Relaxed surfaces of RbTe3 (Cmcm)

Miller indices refer to the conventional cell with roughly a = 4.4 Å, b = 31.4 Å, c = 4.4 Å. A slab's termination, or an adsorbate's site, needn't be the most stable one. Unless it was free, the lattice is the bulk crystal's, which may come from another functional.

A (131) slab (8 Rb and 24 Te atoms), relaxed in r2SCAN+rVV10 with the first 12 atoms held:
32
Lattice="6.1974 0 0 -1.2221 16.4662 0 0 0 27.386" pbc="T T F"
Rb 4.255 11.986 11.573
Te -0.502 8.607 12.192
Te 2.597 8.729 12.228
Rb 4.037 5.351 12.847
Te 5.477 1.998 13.474
Te 2.379 2.101 13.504
Te 2.597 14.365 13.882
Te -0.502 14.468 13.912
Rb 0.938 11.115 14.539
Te 2.379 7.737 15.158
Te 5.477 7.859 15.194
Rb 0.72 4.48 15.813
Te -0.63 16.071 7.992
Te 2.887 16.271 8.194
Rb 1.196 12.903 8.344
Te -0.443 9.639 9.22
Te 2.679 9.654 9.217
Rb 1.151 6.374 9.536
Te 5.777 3.157 10.5
Te 2.261 2.822 10.629
Te -0.433 15.253 10.978
Te 2.726 15.413 10.975
Te 2.249 1.053 16.411
Te 5.409 1.213 16.408
Te 2.714 13.644 16.757
Te -0.802 13.309 16.886
Rb 3.824 10.092 17.85
Te 2.296 6.813 18.169
Te 5.418 6.827 18.167
Rb 3.779 3.563 19.042
Te 2.088 0.195 19.192
Te 5.606 0.395 19.394
